Relaxed structures from a DFT study of an adatom of H on free-standing monolayer WSe2 (2H) under 2% biaxial tension

They can include metastable forms and reference structures, such as a clean host or a free molecule. Learned potentials proposed many of the starting structures, and made any amorphous part.

A slab (HSe72W36, charge -2, net moment 1 μB), relaxed in r2SCAN+rVV10:
109
Lattice="20.191 0 0 -10.0955 17.4859 0 0 0 19" pbc="T T F"
Se 6.73 1.946 7.744
Se 10.096 1.948 7.727
Se 13.462 1.946 7.743
Se 5.048 4.86 7.743
Se 8.414 4.86 7.729
Se 11.779 4.861 7.728
Se 15.145 4.86 7.743
Se -3.365 7.78 7.727
Se 0.001 7.782 7.731
Se 3.366 7.779 7.727
Se 6.733 7.774 7.727
Se 10.096 7.774 7.728
Se 13.46 7.774 7.727
Se -5.044 10.687 7.728
Se -1.68 10.691 7.723
Se 1.681 10.691 7.722
Se 5.045 10.687 7.727
Se 8.414 10.689 7.743
Se 11.779 10.689 7.744
Se -3.36 13.601 7.733
Se 0 13.602 7.723
Se 3.361 13.601 7.732
Se -1.679 16.517 7.728
Se 1.68 16.517 7.728
Se 3.37 1.949 7.763
Se 16.823 1.949 7.762
Se -1.681 4.87 7.753
Se 1.683 4.87 7.753
Se -6.722 13.601 7.755
Se 6.723 13.6 7.753
Se 10.097 13.597 7.762
Se -5.043 16.514 7.756
Se 5.044 16.514 7.755
Se 0.001 1.927 7.889
Se -8.433 16.528 7.891
Se 8.434 16.527 7.89
W 3.442 0.036 9.427
W 10.096 0.005 9.364
W 16.751 0.035 9.425
W 5.051 2.919 9.388
W 8.421 2.92 9.369
W 11.772 2.92 9.368
W 15.142 2.919 9.387
W 1.75 2.972 9.425
W 18.443 2.972 9.424
W 6.737 5.837 9.368
W 10.096 5.832 9.365
W 13.456 5.836 9.368
W -3.367 5.852 9.376
W 0.001 5.859 9.384
W 3.368 5.852 9.376
W -5.048 8.746 9.363
W 5.049 8.746 9.363
W 8.412 8.738 9.368
W 11.78 8.738 9.368
W -1.681 8.755 9.364
W 1.683 8.755 9.364
W -6.714 11.649 9.377
W 6.715 11.649 9.376
W -3.357 11.657 9.365
W 0.001 11.661 9.362
W 3.358 11.657 9.364
W 10.096 11.657 9.387
W 8.402 14.488 9.425
W 11.79 14.489 9.426
W -5.025 14.562 9.386
W -1.675 14.571 9.365
W 1.676 14.571 9.365
W 5.027 14.562 9.385
W -3.347 17.483 9.378
W 3.349 17.483 9.376
W 0 0.006 9.613
Se 6.749 1.949 11.011
Se 10.097 1.946 11.004
Se 13.444 1.948 11.01
Se -1.696 4.923 11.036
Se 1.698 4.924 11.036
Se 5.059 4.876 11.01
Se 8.418 4.863 11.004
Se 11.775 4.863 11.004
Se 15.134 4.876 11.01
Se -3.367 7.792 11.006
Se 0.001 7.803 11.009
Se 3.369 7.793 11.006
Se 6.73 7.775 11.004
Se 10.096 7.77 11.004
Se 13.462 7.775 11.004
Se -5.033 10.678 11.007
Se -1.677 10.692 11.003
Se 1.679 10.692 11.002
Se 5.035 10.678 11.006
Se 8.406 10.672 11.01
Se 11.787 10.672 11.01
Se -6.684 13.56 11.038
Se -3.341 13.59 11.01
Se 0.001 13.599 11.003
Se 3.342 13.59 11.009
Se 6.685 13.56 11.036
Se -4.988 16.501 11.037
Se -1.666 16.512 11.007
Se 1.668 16.512 11.006
Se 4.989 16.5 11.035
Se 3.403 1.969 11.064
Se 16.789 1.969 11.063
Se 0.001 2.133 11.064
Se 10.096 13.558 11.064
Se -8.254 16.424 11.066
Se 8.255 16.423 11.065
H 0.001 0.002 11.278

A slab (HSe72W36, charge -2, net moment 1 μB), relaxed in r2SCAN+rVV10:
109
Lattice="20.191 0 0 -10.0955 17.4859 0 0 0 19" pbc="T T F"
Se 0.02 2 7.222
Se 6.69 13.553 7.221
Se 6.737 1.943 7.259
Se 10.1 1.941 7.261
Se 13.463 1.942 7.264
Se 3.369 1.953 7.27
Se 16.83 1.964 7.255
Se -1.68 4.867 7.267
Se 1.691 4.876 7.26
Se 5.052 4.858 7.261
Se 8.418 4.854 7.261
Se 11.782 4.854 7.261
Se 15.145 4.861 7.262
Se -3.363 7.775 7.256
Se 0 7.778 7.257
Se 3.363 7.772 7.254
Se 6.732 7.767 7.261
Se 10.099 7.766 7.259
Se 13.464 7.769 7.26
Se -5.043 10.682 7.261
Se -1.682 10.685 7.258
Se 1.677 10.682 7.257
Se 5.036 10.668 7.26
Se 8.406 10.676 7.27
Se 11.783 10.675 7.266
Se -6.711 13.59 7.257
Se -3.359 13.598 7.261
Se -0.002 13.596 7.256
Se 3.357 13.593 7.267
Se 10.123 13.577 7.263
Se -8.381 16.503 7.263
Se -5.036 16.516 7.266
Se -1.678 16.513 7.26
Se 1.681 16.511 7.262
Se 5.032 16.501 7.255
Se 8.451 16.491 7.38
W 3.379 0.002 8.902
W 6.744 0.005 8.898
W 10.096 -0.001 8.898
W 0.139 0.142 8.901
W 16.739 0.05 8.896
W -1.655 2.918 8.899
W 1.673 2.94 8.9
W 5.059 2.915 8.898
W 8.417 2.909 8.897
W 11.782 2.912 8.898
W 15.144 2.92 8.9
W -3.364 5.842 8.897
W 0.006 5.843 8.897
W 3.37 5.842 8.897
W 6.734 5.826 8.897
W 10.102 5.828 8.897
W 13.462 5.829 8.898
W -5.042 8.738 8.897
W -1.684 8.744 8.896
W 1.684 8.742 8.896
W 5.038 8.73 8.897
W 8.418 8.732 8.898
W 11.78 8.729 8.898
W 3.356 11.645 8.897
W 10.101 11.644 8.902
W -6.718 11.658 8.899
W -3.36 11.654 8.897
W -0.001 11.658 8.896
W 6.703 11.652 8.9
W 8.359 14.376 8.901
W 5.059 14.545 8.899
W -8.376 14.55 8.903
W -5.042 14.561 8.899
W -1.675 14.57 8.897
W 1.672 14.565 8.897
W 3.36 17.483 8.9
Se 8.457 16.487 10.292
Se 6.738 1.943 10.537
Se 10.099 1.941 10.535
Se 13.461 1.943 10.535
Se 3.372 1.957 10.53
Se 16.829 1.968 10.542
Se -1.68 4.87 10.529
Se 1.692 4.88 10.536
Se 5.052 4.859 10.532
Se 8.418 4.854 10.533
Se 11.782 4.855 10.534
Se 15.145 4.864 10.534
Se -3.362 7.776 10.537
Se 0 7.779 10.535
Se 3.362 7.773 10.538
Se 6.731 7.766 10.533
Se 10.099 7.765 10.537
Se 13.465 7.769 10.535
Se -5.041 10.68 10.534
Se -1.681 10.685 10.534
Se 1.676 10.681 10.535
Se 5.032 10.665 10.535
Se 8.405 10.672 10.53
Se 11.787 10.672 10.532
Se -6.707 13.587 10.543
Se -3.357 13.597 10.534
Se -0.002 13.595 10.537
Se 3.355 13.591 10.528
Se 10.128 13.57 10.543
Se -8.372 16.502 10.542
Se -5.032 16.515 10.532
Se -1.678 16.512 10.535
Se 1.678 16.509 10.535
Se 5.027 16.499 10.542
Se 0.021 2.01 10.578
Se 6.681 13.547 10.579
H 8.408 16.515 11.779

A slab (HSe72W36, charge -2, net moment 3 μB), relaxed in r2SCAN+rVV10:
109
Lattice="20.191 0 0 -10.0955 17.4859 0 0 0 19" pbc="T T F"
Se 0.003 1.997 7.244
Se 16.823 1.998 7.243
Se 6.683 13.564 7.246
Se 10.141 13.567 7.248
Se 3.365 1.942 7.285
Se 6.73 1.94 7.275
Se 10.097 1.94 7.275
Se 13.462 1.941 7.284
Se -1.682 4.873 7.279
Se 1.687 4.869 7.274
Se 5.047 4.855 7.274
Se 8.413 4.855 7.277
Se 11.779 4.855 7.274
Se 15.139 4.87 7.274
Se -3.364 7.778 7.271
Se -0.001 7.778 7.271
Se 3.361 7.771 7.272
Se 6.73 7.769 7.274
Se 10.097 7.769 7.274
Se 13.464 7.772 7.271
Se -5.042 10.682 7.271
Se -1.683 10.685 7.273
Se 1.676 10.681 7.271
Se 5.038 10.672 7.274
Se 8.413 10.68 7.283
Se 11.787 10.674 7.274
Se -6.715 13.59 7.277
Se -3.36 13.595 7.271
Se -0.005 13.595 7.272
Se 3.35 13.589 7.277
Se -8.369 16.488 7.25
Se -5.036 16.511 7.274
Se -1.682 16.509 7.272
Se 1.673 16.511 7.274
Se 5.007 16.487 7.251
Se 8.413 16.51 7.422
W 0.18 0.112 8.914
W 16.648 0.115 8.914
W -1.683 2.93 8.915
W 1.669 2.933 8.915
W 5.051 2.915 8.914
W 8.413 2.909 8.913
W 11.776 2.915 8.913
W 15.158 2.934 8.915
W -3.367 5.843 8.913
W 0.002 5.843 8.913
W 3.37 5.835 8.913
W 6.727 5.828 8.913
W 10.099 5.828 8.912
W 13.457 5.836 8.913
W -5.045 8.744 8.912
W -1.683 8.745 8.912
W 1.68 8.743 8.912
W 5.042 8.733 8.913
W 8.413 8.736 8.913
W 11.784 8.734 8.913
W -6.718 11.646 8.913
W 3.353 11.646 8.913
W -3.363 11.655 8.912
W -0.002 11.655 8.912
W 6.708 11.651 8.915
W 10.118 11.653 8.915
W 8.41 14.348 8.914
W -8.394 14.558 8.915
W -5.034 14.565 8.913
W -1.682 14.567 8.912
W 1.67 14.565 8.913
W 5.031 14.554 8.915
W -6.721 17.465 8.916
W -3.356 17.483 8.913
W -0.008 17.483 8.913
W 3.358 17.464 8.915
Se 8.413 16.508 10.264
Se 3.368 1.944 10.545
Se 13.459 1.943 10.545
Se -1.682 4.876 10.548
Se 8.413 4.855 10.548
Se 8.413 10.677 10.546
Se 3.347 13.588 10.55
Se 6.731 1.94 10.551
Se 10.096 1.94 10.551
Se 0.005 2.003 10.586
Se 16.821 2.005 10.587
Se 1.688 4.872 10.553
Se 5.048 4.856 10.552
Se 11.779 4.856 10.552
Se 15.138 4.873 10.553
Se -3.364 7.779 10.553
Se -0.001 7.779 10.553
Se 3.361 7.772 10.553
Se 6.729 7.768 10.551
Se 10.097 7.769 10.551
Se 13.465 7.772 10.553
Se -5.041 10.681 10.554
Se -1.683 10.685 10.551
Se 1.675 10.681 10.554
Se 5.036 10.67 10.553
Se 11.789 10.671 10.553
Se -6.712 13.588 10.55
Se -3.359 13.595 10.553
Se -0.006 13.595 10.553
Se 6.679 13.559 10.585
Se 10.146 13.562 10.582
Se -8.363 16.487 10.581
Se -5.033 16.51 10.553
Se -1.682 16.509 10.553
Se 1.669 16.51 10.553
Se 5.001 16.486 10.579
H 8.413 16.514 11.757

A slab (HSe72W36, charge -2, net moment 1 μB), relaxed in r2SCAN+rVV10:
109
Lattice="20.191 0 0 -10.0955 17.4859 0 0 0 19" pbc="T T F"
Se 8.413 10.679 7.247
Se 6.71 13.585 7.218
Se 10.114 13.587 7.221
Se -0.01 1.923 7.307
Se 3.357 1.935 7.281
Se 6.727 1.936 7.278
Se 10.1 1.936 7.279
Se 13.469 1.935 7.28
Se 16.837 1.921 7.31
Se -1.683 4.847 7.285
Se 11.783 4.85 7.274
Se 1.677 4.853 7.275
Se 5.044 4.85 7.273
Se 8.413 4.85 7.27
Se 15.149 4.853 7.276
Se -3.363 7.767 7.276
Se -0.002 7.767 7.275
Se 3.362 7.768 7.268
Se 6.727 7.764 7.259
Se 10.099 7.765 7.26
Se 13.464 7.768 7.268
Se -5.044 10.686 7.268
Se -1.683 10.686 7.274
Se 1.679 10.685 7.268
Se 5.041 10.68 7.254
Se 11.786 10.68 7.253
Se -6.733 13.606 7.271
Se -3.366 13.601 7.278
Se 0.001 13.601 7.278
Se 3.366 13.605 7.269
Se -8.439 16.525 7.304
Se -5.059 16.514 7.284
Se -1.683 16.512 7.28
Se 1.696 16.514 7.285
Se 5.076 16.524 7.306
Se 8.414 16.538 7.28
W 8.408 14.551 8.804
W 3.359 0.002 8.928
W 13.468 0.004 8.928
W -1.68 2.919 8.942
W 1.683 2.919 8.918
W 5.044 2.91 8.915
W 8.413 2.911 8.913
W 11.785 2.91 8.916
W 15.14 2.919 8.919
W -3.365 5.827 8.919
W 0 5.827 8.918
W 3.363 5.828 8.91
W 6.73 5.827 8.905
W 10.097 5.827 8.905
W 13.465 5.829 8.911
W -5.048 8.744 8.908
W -1.683 8.744 8.912
W 1.683 8.743 8.908
W 5.049 8.743 8.899
W 8.412 8.738 8.892
W 11.777 8.745 8.9
W -3.366 11.656 8.912
W 0.001 11.655 8.912
W 3.366 11.656 8.901
W 6.728 11.66 8.879
W 10.1 11.659 8.879
W 13.458 11.654 8.902
W -5.051 14.569 8.916
W -1.683 14.568 8.917
W 1.686 14.567 8.916
W 5.068 14.551 8.903
W 11.759 14.556 8.904
W -3.368 17.481 8.918
W 0.003 17.48 8.918
W 6.782 17.477 8.981
W 10.05 17.481 8.979
Se 5.049 4.859 10.547
Se 8.413 4.859 10.545
Se 11.778 4.859 10.547
Se 3.37 7.775 10.544
Se 6.733 7.774 10.538
Se 10.093 7.775 10.537
Se 13.456 7.776 10.544
Se -5.053 10.687 10.546
Se 1.689 10.686 10.546
Se 5.059 10.692 10.534
Se 8.413 10.691 10.516
Se 11.767 10.692 10.536
Se -6.746 13.594 10.544
Se 3.38 13.594 10.544
Se 6.774 13.614 10.519
Se 10.05 13.616 10.516
Se 3.362 1.946 10.562
Se 6.729 1.941 10.553
Se 10.098 1.941 10.553
Se 13.464 1.946 10.564
Se 0.005 1.961 10.584
Se 16.823 1.96 10.583
Se -1.682 4.87 10.568
Se 1.685 4.863 10.558
Se 15.142 4.863 10.558
Se -3.367 7.775 10.55
Se 0.003 7.775 10.55
Se -1.683 10.686 10.551
Se -3.368 13.596 10.555
Se 0.003 13.596 10.554
Se -8.414 16.493 10.567
Se -5.051 16.509 10.559
Se -1.683 16.511 10.556
Se 1.687 16.508 10.558
Se 5.05 16.491 10.565
Se 8.415 16.664 10.776
H 18.515 0.48 11.782

A slab (HSe72W36, net moment 1 μB), relaxed in r2SCAN+rVV10:
109
Lattice="20.191 0 0 -10.0955 17.4859 0 0 0 19" pbc="T T F"
Se 0.099 2 7.815
Se -1.666 4.855 7.847
Se -8.406 16.53 7.846
Se 4.961 16.464 7.803
Se 6.748 1.947 7.857
Se 10.099 1.94 7.857
Se 13.457 1.926 7.859
Se 16.836 1.918 7.88
Se 3.406 1.954 7.857
Se 15.153 4.84 7.86
Se 1.713 4.887 7.857
Se 5.07 4.87 7.856
Se 8.428 4.863 7.858
Se 11.788 4.853 7.86
Se -3.363 7.76 7.862
Se 0.003 7.77 7.858
Se 3.378 7.785 7.857
Se 6.743 7.781 7.858
Se 10.104 7.777 7.858
Se 13.465 7.768 7.858
Se -5.052 10.683 7.858
Se -1.691 10.678 7.858
Se 1.672 10.678 7.856
Se 5.047 10.69 7.857
Se 8.415 10.697 7.861
Se 11.777 10.691 7.858
Se -6.739 13.607 7.862
Se -3.376 13.596 7.857
Se -0.018 13.589 7.856
Se 3.339 13.58 7.859
Se 6.714 13.605 7.859
Se 10.086 13.618 7.86
Se -5.047 16.518 7.857
Se -1.694 16.509 7.856
Se 1.652 16.502 7.859
Se 8.396 16.536 7.88
W 3.371 0.009 9.5
W 6.73 0.002 9.5
W 0.057 0.068 9.5
H 18.684 1.068 9.497
W -1.596 2.929 9.5
W 1.739 2.946 9.5
W 5.076 2.928 9.5
W 8.425 2.919 9.5
W 11.781 2.905 9.5
W 15.135 2.899 9.5
W -3.348 5.81 9.5
W 0.011 5.829 9.5
W 3.391 5.847 9.5
W 6.747 5.838 9.5
W 10.107 5.833 9.5
W 13.472 5.824 9.5
W -1.682 8.737 9.5
W 1.685 8.741 9.5
W 11.783 8.746 9.5
W 15.143 8.739 9.5
W 5.058 8.751 9.5
W 8.423 8.751 9.5
W -0.011 11.649 9.5
W 3.352 11.643 9.5
W -3.373 11.653 9.5
W 6.725 11.665 9.5
W 10.098 11.67 9.5
W 13.457 11.659 9.5
W -8.42 14.596 9.5
W -5.053 14.575 9.5
W -1.695 14.566 9.5
W 1.658 14.557 9.5
W 5.012 14.567 9.5
W 8.396 14.572 9.5
W 6.555 17.386 9.5
W -0.019 17.481 9.5
W 3.343 17.457 9.5
Se 6.748 1.947 11.143
Se 10.098 1.94 11.143
Se 13.457 1.926 11.141
Se 16.836 1.918 11.12
Se 3.406 1.954 11.143
Se 15.153 4.84 11.14
Se 1.713 4.887 11.143
Se 5.07 4.87 11.144
Se 8.428 4.863 11.142
Se 11.788 4.853 11.14
Se -3.363 7.76 11.138
Se 0.003 7.77 11.143
Se 3.378 7.785 11.143
Se 6.743 7.781 11.142
Se 10.104 7.776 11.142
Se 13.465 7.768 11.142
Se -5.053 10.683 11.142
Se -1.691 10.679 11.143
Se 1.672 10.678 11.144
Se 5.047 10.69 11.143
Se 8.415 10.697 11.14
Se 11.777 10.692 11.142
Se -6.739 13.607 11.138
Se -3.376 13.596 11.142
Se -0.018 13.589 11.144
Se 3.339 13.58 11.141
Se 6.715 13.605 11.141
Se 10.086 13.618 11.14
Se -5.047 16.518 11.142
Se -1.694 16.509 11.144
Se 1.652 16.502 11.141
Se 8.396 16.537 11.12
Se 0.099 2 11.184
Se -1.666 4.855 11.153
Se -8.406 16.53 11.153
Se 4.961 16.465 11.197

A slab (HSe72W36, net moment 1 μB), relaxed in HSE06:
109
Lattice="20.1177 0 0 -10.0589 17.4225 0 0 0 19" pbc="T T F"
Se 0.107 1.998 7.82
Se -1.656 4.839 7.849
Se 4.928 16.395 7.799
Se -8.372 16.472 7.847
Se 3.399 1.948 7.859
Se 6.727 1.94 7.858
Se 10.064 1.932 7.859
Se 13.411 1.918 7.864
Se 16.784 1.904 7.892
Se 8.399 4.845 7.86
Se 11.748 4.834 7.864
Se 15.101 4.819 7.863
Se 1.71 4.872 7.86
Se 5.055 4.854 7.858
Se -3.35 7.729 7.866
Se 0.004 7.743 7.86
Se 10.068 7.748 7.86
Se 13.417 7.738 7.861
Se 3.367 7.758 7.86
Se 6.72 7.754 7.86
Se -5.035 10.643 7.86
Se -1.686 10.638 7.86
Se 1.665 10.638 7.859
Se 5.029 10.652 7.859
Se 8.384 10.659 7.863
Se 11.734 10.653 7.86
Se -3.364 13.546 7.859
Se -0.02 13.538 7.858
Se 3.323 13.527 7.862
Se -6.716 13.559 7.864
Se 6.69 13.558 7.863
Se 10.048 13.571 7.86
Se -1.688 16.448 7.858
Se 1.642 16.44 7.861
Se -5.027 16.458 7.858
Se 8.364 16.486 7.891
W 3.363 0.009 9.498
W 6.706 0.002 9.498
W 0.066 0.073 9.499
H 18.623 1.071 9.5
W -1.579 2.923 9.5
W 1.74 2.94 9.499
W 5.062 2.917 9.499
W 8.397 2.908 9.499
W 11.74 2.893 9.5
W 15.083 2.889 9.501
W -3.334 5.786 9.501
W 0.013 5.811 9.5
W 3.382 5.828 9.499
W 6.725 5.818 9.499
W 10.072 5.812 9.499
W 13.427 5.801 9.5
W -1.675 8.704 9.5
W 1.679 8.709 9.5
W 5.041 8.721 9.5
W 8.393 8.719 9.499
W 11.741 8.714 9.499
W 15.088 8.706 9.499
W -3.361 11.61 9.499
W -0.013 11.606 9.5
W 3.339 11.599 9.5
W 6.699 11.623 9.499
W 10.062 11.63 9.498
W 13.408 11.617 9.498
W -8.392 14.545 9.498
W -5.034 14.523 9.498
W -1.69 14.512 9.499
W 1.649 14.502 9.5
W 4.988 14.51 9.5
W 8.367 14.521 9.499
W 6.507 17.307 9.5
W -0.02 17.418 9.499
W 3.326 17.39 9.5
Se 3.399 1.948 11.138
Se 6.726 1.94 11.139
Se 10.063 1.932 11.14
Se 13.411 1.918 11.137
Se 16.784 1.904 11.109
Se 8.399 4.845 11.138
Se 11.748 4.834 11.135
Se 15.101 4.82 11.139
Se 1.711 4.872 11.139
Se 5.055 4.853 11.14
Se -3.351 7.73 11.134
Se 0.004 7.743 11.14
Se 10.068 7.748 11.138
Se 13.416 7.739 11.138
Se 3.367 7.758 11.14
Se 6.72 7.754 11.138
Se -5.035 10.644 11.137
Se -1.686 10.639 11.139
Se 1.665 10.639 11.14
Se 5.029 10.652 11.14
Se 8.385 10.659 11.134
Se 11.734 10.653 11.137
Se -3.365 13.546 11.138
Se -0.021 13.539 11.141
Se 3.323 13.527 11.138
Se -6.716 13.559 11.132
Se 6.691 13.558 11.136
Se 10.049 13.571 11.136
Se -1.689 16.448 11.139
Se 1.641 16.44 11.138
Se -8.371 16.471 11.15
Se -5.027 16.458 11.138
Se 8.365 16.485 11.108
Se 0.108 1.997 11.179
Se -1.656 4.839 11.152
Se 4.928 16.395 11.201

A slab (HSe72W36, charge +1), relaxed in HSE06:
109
Lattice="20.1177 0 0 -10.0589 17.4225 0 0 0 19" pbc="T T F"
Se 0.013 1.964 7.2
Se 3.358 1.952 7.208
Se 6.708 1.951 7.197
Se 10.057 1.951 7.197
Se 13.407 1.952 7.208
Se 16.752 1.964 7.2
Se -1.676 4.85 7.209
Se 1.682 4.859 7.199
Se 5.033 4.854 7.197
Se 8.383 4.853 7.198
Se 11.733 4.854 7.197
Se 15.083 4.859 7.199
Se -3.353 7.757 7.197
Se 0.001 7.757 7.197
Se 3.354 7.756 7.199
Se 6.707 7.754 7.197
Se 10.058 7.754 7.197
Se 13.411 7.756 7.199
Se -5.029 10.66 7.197
Se -1.676 10.661 7.198
Se 1.677 10.66 7.197
Se 5.027 10.653 7.199
Se 8.383 10.655 7.209
Se 11.738 10.653 7.199
Se 6.699 13.545 7.201
Se 10.066 13.545 7.201
Se -6.708 13.566 7.209
Se -3.353 13.565 7.197
Se 0 13.565 7.197
Se 3.355 13.565 7.209
Se -8.363 16.471 7.201
Se -5.022 16.469 7.199
Se -1.676 16.469 7.199
Se 1.669 16.469 7.199
Se 5.011 16.471 7.201
Se 8.383 16.468 7.289
W 3.367 0.009 8.846
W 6.709 0.017 8.839
W 10.056 0.017 8.839
W 13.398 0.009 8.846
W -1.676 2.909 8.847
W 1.68 2.931 8.846
W 5.037 2.921 8.84
W 8.383 2.917 8.838
W 11.728 2.921 8.84
W 15.086 2.931 8.846
W -3.359 5.824 8.84
W 0.006 5.824 8.84
W 3.357 5.822 8.839
W 6.706 5.821 8.838
W 10.059 5.821 8.838
W 13.408 5.822 8.839
W -5.028 8.725 8.837
W -1.676 8.723 8.837
W 1.676 8.725 8.837
W 5.031 8.72 8.839
W 8.383 8.716 8.841
W 11.734 8.72 8.839
W -6.705 11.621 8.84
W -3.354 11.629 8.837
W 0.001 11.629 8.837
W 3.353 11.621 8.841
W 6.695 11.618 8.847
W 10.07 11.618 8.847
W -8.389 14.536 8.848
W -5.023 14.536 8.84
W -1.676 14.531 8.838
W 1.671 14.536 8.841
W 5.037 14.536 8.848
W 0.079 0.059 8.856
W 16.686 0.059 8.856
W 8.383 14.44 8.856
Se 8.383 16.468 10.325
Se 0.017 1.983 10.499
Se 3.365 1.956 10.48
Se 6.711 1.952 10.48
Se 10.055 1.951 10.48
Se 13.4 1.956 10.48
Se 16.748 1.983 10.499
Se -1.676 4.859 10.476
Se 1.684 4.867 10.483
Se 5.034 4.856 10.48
Se 8.383 4.853 10.477
Se 11.732 4.856 10.48
Se 15.081 4.867 10.483
Se -3.353 7.76 10.478
Se 0 7.76 10.478
Se 3.353 7.757 10.477
Se 6.706 7.752 10.48
Se 10.06 7.752 10.48
Se 13.412 7.757 10.477
Se 5.021 10.647 10.484
Se 8.383 10.646 10.48
Se 11.744 10.647 10.484
Se -5.026 10.659 10.479
Se -1.676 10.66 10.475
Se 1.674 10.659 10.479
Se 6.686 13.532 10.499
Se 10.08 13.532 10.499
Se -6.7 13.561 10.476
Se -3.35 13.563 10.479
Se -0.003 13.563 10.479
Se 3.347 13.561 10.477
Se -8.344 16.466 10.499
Se -5.013 16.467 10.484
Se -1.676 16.468 10.477
Se 1.661 16.467 10.484
Se 4.992 16.466 10.499
H 8.382 16.466 11.803

A slab (HSe72W36, charge +1), relaxed in rev-vdW-DF2:
109
Lattice="20.2228 0 0 -10.1114 17.5135 0 0 0 19" pbc="T T F"
Se 10.111 1.949 7.747
Se 8.427 4.866 7.748
Se 11.795 4.866 7.748
Se -3.373 7.783 7.749
Se 3.373 7.783 7.75
Se 6.743 7.782 7.749
Se 10.111 7.782 7.748
Se 13.479 7.782 7.748
Se -5.058 10.7 7.749
Se -1.686 10.701 7.747
Se 1.686 10.701 7.747
Se 5.057 10.7 7.75
Se 0 13.622 7.746
Se -1.685 16.543 7.748
Se 1.684 16.542 7.748
Se 0 1.943 7.822
Se 3.368 1.945 7.779
Se 6.74 1.95 7.755
Se 13.482 1.95 7.755
Se 16.854 1.945 7.779
Se -1.689 4.865 7.767
Se 1.688 4.866 7.767
Se 5.058 4.863 7.756
Se 15.164 4.862 7.756
Se 0 7.782 7.753
Se 8.429 10.701 7.756
Se 11.792 10.701 7.755
Se -6.742 13.618 7.765
Se -3.372 13.622 7.751
Se 3.371 13.622 7.752
Se 6.741 13.618 7.766
Se 10.111 13.624 7.779
Se -8.429 16.542 7.821
Se -5.054 16.543 7.765
Se 5.053 16.542 7.766
Se 8.428 16.542 7.821
W 3.395 0.004 9.443
W 6.75 0.004 9.413
W 10.111 0.003 9.406
W 13.471 0.004 9.414
W 16.826 0.004 9.444
W 1.701 2.938 9.444
W 5.062 2.922 9.423
W 8.429 2.922 9.408
W 11.793 2.922 9.409
W 15.16 2.922 9.423
W 18.521 2.938 9.444
W 0 5.845 9.421
W 3.378 5.844 9.415
W 6.745 5.839 9.409
W 10.111 5.838 9.407
W 13.477 5.838 9.409
W 16.843 5.844 9.415
W -1.688 8.758 9.408
W 1.687 8.758 9.408
W 5.058 8.755 9.408
W 8.427 8.753 9.41
W 11.795 8.753 9.409
W 15.164 8.755 9.407
W -3.371 11.673 9.407
W 0 11.675 9.404
W 3.37 11.673 9.408
W 6.739 11.665 9.415
W 10.111 11.669 9.423
W 13.483 11.665 9.414
W -5.05 14.591 9.418
W -1.684 14.595 9.406
W 1.683 14.595 9.407
W 5.048 14.59 9.419
W 8.416 14.571 9.444
W 11.805 14.571 9.443
W -0.001 0 9.51
Se 6.754 1.95 11.074
Se 10.111 1.947 11.067
Se 13.468 1.95 11.074
Se 3.393 1.958 11.099
Se 16.829 1.958 11.099
Se -0.001 2.078 11.119
Se -1.699 4.899 11.086
Se 1.698 4.9 11.086
Se 5.066 4.874 11.075
Se 8.43 4.866 11.068
Se 11.793 4.866 11.068
Se 15.156 4.874 11.074
Se -3.375 7.792 11.069
Se -0.001 7.796 11.071
Se 3.374 7.792 11.069
Se 6.742 7.783 11.068
Se 10.111 7.779 11.068
Se 13.48 7.783 11.068
Se -5.051 10.695 11.068
Se -1.685 10.703 11.065
Se 1.683 10.703 11.065
Se 5.05 10.695 11.069
Se 8.423 10.689 11.075
Se 11.799 10.689 11.074
Se -6.717 13.593 11.084
Se -3.36 13.615 11.069
Se -0.001 13.62 11.064
Se 3.359 13.615 11.07
Se 6.716 13.593 11.085
Se 10.111 13.596 11.099
Se -8.312 16.474 11.118
Se -5.019 16.534 11.084
Se -1.677 16.539 11.067
Se 1.675 16.539 11.068
Se 5.018 16.534 11.085
Se 8.312 16.475 11.118
H 0.002 0.004 11.254
